Relaxed crystal structures

Ba3NiTe4 (P-6m2), relaxed in r2SCAN:
{"group": "P-6m2", "cell": {"a": 9.588, "c": 4.659}, "sites": [["Ba", "3j", 0.1693, 0.8307, 0], ["Ni", "1b", 0, 0, 0.5], ["Te", "1d", "1/3", "2/3", 0.5], ["Te", "3k", 0.8517, 0.1483, 0.5]]}

Ba3NiTe4 (P4/nmm), relaxed in r2SCAN:
{"group": "P4/nmm", "origin": 2, "cell": {"a": 4.959, "c": 24.118}, "sites": [["Te", "2a", 0.75, 0.25, 0], ["Ni", "2c", 0.25, 0.25, 0.0359], ["Te", "2c", 0.25, 0.25, 0.1418], ["Ba", "2c", 0.25, 0.25, 0.2827], ["Te", "2c", 0.25, 0.25, 0.4279], ["Ba", "2c", 0.25, 0.25, 0.5745], ["Te", "2c", 0.25, 0.25, 0.7225], ["Ba", "2c", 0.25, 0.25, 0.8755]]}

Ba3NiTe4 (Pmmm), relaxed in r2SCAN:
{"group": "Pmmm", "cell": {"a": 4.861, "b": 5.194, "c": 12.093}, "sites": [["Ni", "1a", 0, 0, 0], ["Te", "1e", 0, 0.5, 0], ["Te", "2q", 0, 0, 0.215], ["Ba", "2t", 0.5, 0.5, 0.2072], ["Ba", "1c", 0, 0, 0.5], ["Te", "1h", 0.5, 0.5, 0.5]]}

Ba3NiTe4 (I-4m2), relaxed in r2SCAN:
{"group": "I-4m2", "cell": {"a": 4.948, "c": 147.069}, "sites": [["Te", "2a", 0, 0, 0], ["Te", "2b", 0, 0, 0.5], ["Ni", "4f", 0, 0.5, 0.0063], ["Te", "4f", 0, 0.5, 0.0233], ["Te", "4f", 0, 0.5, 0.9768], ["Ni", "4e", 0, 0, 0.0172], ["Ba", "4e", 0, 0, 0.044], ["Te", "4e", 0, 0, 0.0691], ["Ba", "4e", 0, 0, 0.0934], ["Te", "4e", 0, 0, 0.1176], ["Ba", "4e", 0, 0, 0.1417], ["Te", "4e", 0, 0, 0.1657], ["Ba", "4e", 0, 0, 0.1898], ["Te", "4e", 0, 0, 0.2139], ["Ba", "4e", 0, 0, 0.238], ["Te", "4e", 0, 0, 0.262], ["Ba", "4e", 0, 0, 0.2861], ["Te", "4e", 0, 0, 0.3102], ["Ba", "4e", 0, 0, 0.3342], ["Te", "4e", 0, 0, 0.3583], ["Ba", "4e", 0, 0, 0.3823], ["Te", "4e", 0, 0, 0.4063], ["Ba", "4e", 0, 0, 0.4301], ["Te", "4e", 0, 0, 0.4532], ["Ni", "4e", 0, 0, 0.4706]]}

Ba3NiTe4 (Pmmn), relaxed in r2SCAN:
{"group": "Pmmn", "origin": 2, "cell": {"a": 4.974, "b": 4.921, "c": 73.496}, "sites": [["Te", "2b", 0.75, 0.25, 0.0004], ["Ni", "2a", 0.25, 0.25, 0.0127], ["Ni", "2b", 0.75, 0.25, 0.9662], ["Te", "2a", 0.25, 0.25, 0.0465], ["Te", "2a", 0.25, 0.25, 0.9541], ["Ni", "2b", 0.75, 0.25, 0.0585], ["Te", "2b", 0.75, 0.25, 0.0933], ["Ba", "2b", 0.75, 0.25, 0.1396], ["Te", "2b", 0.75, 0.25, 0.1872], ["Ba", "2b", 0.75, 0.25, 0.2352], ["Te", "2b", 0.75, 0.25, 0.2833], ["Ba", "2b", 0.75, 0.25, 0.3314], ["Te", "2b", 0.75, 0.25, 0.3796], ["Ba", "2b", 0.75, 0.25, 0.4277], ["Te", "2b", 0.75, 0.25, 0.4759], ["Ba", "2b", 0.75, 0.25, 0.5241], ["Te", "2b", 0.75, 0.25, 0.5723], ["Ba", "2b", 0.75, 0.25, 0.6204], ["Te", "2b", 0.75, 0.25, 0.6686], ["Ba", "2b", 0.75, 0.25, 0.7168], ["Te", "2b", 0.75, 0.25, 0.765], ["Ba", "2b", 0.75, 0.25, 0.8134], ["Te", "2b", 0.75, 0.25, 0.862], ["Ba", "2b", 0.75, 0.25, 0.9122]]}

Ba3NiTe4 (Cmcm), relaxed in r2SCAN:
{"group": "Cmcm", "cell": {"a": 5.021, "b": 98.047, "c": 5.022}, "sites": [["Ni", "8e", 0.2489, 0, 0], ["Te", "4c", 0, 0.0182, 0.25], ["Te", "4c", 0, 0.482, 0.25], ["Ba", "4c", 0, 0.5522, 0.25], ["Te", "4c", 0, 0.588, 0.25], ["Ba", "4c", 0, 0.6241, 0.25], ["Te", "4c", 0, 0.6601, 0.25], ["Ba", "4c", 0, 0.696, 0.25], ["Te", "4c", 0, 0.732, 0.25], ["Ba", "4c", 0, 0.768, 0.25], ["Te", "4c", 0, 0.8039, 0.25], ["Ba", "4c", 0, 0.8399, 0.25], ["Te", "4c", 0, 0.8758, 0.25], ["Ba", "4c", 0, 0.9118, 0.25], ["Te", "4c", 0, 0.9471, 0.25]]}

Ba3NiTe4 (Cmcm), relaxed in r2SCAN:
{"group": "Cmcm", "cell": {"a": 5.031, "b": 195.677, "c": 5.032}, "sites": [["Ni", "16h", 0.2505, 0.0169, -0.0006], ["Te", "4c", 0, 0.008, 0.25], ["Te", "4c", 0, 0.4922, 0.25], ["Te", "4c", 0, 0.974, 0.25], ["Te", "4c", 0, 0.526, 0.25], ["Ba", "4c", 0, 0.0429, 0.25], ["Te", "4c", 0, 0.0608, 0.25], ["Ba", "4c", 0, 0.0788, 0.25], ["Te", "4c", 0, 0.0969, 0.25], ["Ba", "4c", 0, 0.1149, 0.25], ["Te", "4c", 0, 0.1329, 0.25], ["Ba", "4c", 0, 0.1509, 0.25], ["Te", "4c", 0, 0.1689, 0.25], ["Ba", "4c", 0, 0.187, 0.25], ["Te", "4c", 0, 0.205, 0.25], ["Ba", "4c", 0, 0.223, 0.25], ["Te", "4c", 0, 0.241, 0.25], ["Ba", "4c", 0, 0.259, 0.25], ["Te", "4c", 0, 0.277, 0.25], ["Ba", "4c", 0, 0.295, 0.25], ["Te", "4c", 0, 0.313, 0.25], ["Ba", "4c", 0, 0.3311, 0.25], ["Te", "4c", 0, 0.3491, 0.25], ["Ba", "4c", 0, 0.3671, 0.25], ["Te", "4c", 0, 0.3851, 0.25], ["Ba", "4c", 0, 0.4031, 0.25], ["Te", "4c", 0, 0.4211, 0.25], ["Ba", "4c", 0, 0.4391, 0.25], ["Te", "4c", 0, 0.4568, 0.25]]}

Ba3NiTe4 (P21/c), relaxed in r2SCAN:
{"group": "P2_1/c", "cell": {"a": 48.605, "b": 7.149, "c": 7.071, "beta": 91.73}, "sites": [["Ba", "4e", 0.0363, 0, 0.2575], ["Ba", "4e", 0.1089, 0.5, 0.2724], ["Ba", "4e", 0.1813, 0.0001, 0.2873], ["Ba", "4e", 0.2541, 0.5003, 0.3023], ["Ba", "4e", 0.3262, 0.001, 0.3175], ["Ba", "4e", 0.3996, 0.504, 0.3335], ["Ni", "4e", 0.4815, 0.0959, 0.9361], ["Ni", "4e", 0.495, 0.0946, 0.3191], ["Te", "4e", 0.0363, 0.5, 0.2575], ["Te", "4e", 0.1088, 0, 0.2724], ["Te", "4e", 0.1814, 0.5001, 0.2873], ["Te", "4e", 0.2538, 0.0003, 0.3022], ["Te", "4e", 0.3269, 0.5009, 0.3176], ["Te", "4e", 0.3975, 0.004, 0.3315], ["Te", "4e", 0.4649, 0.1382, 0.6098], ["Te", "4e", 0.4672, 0.6519, 0.6521]]}
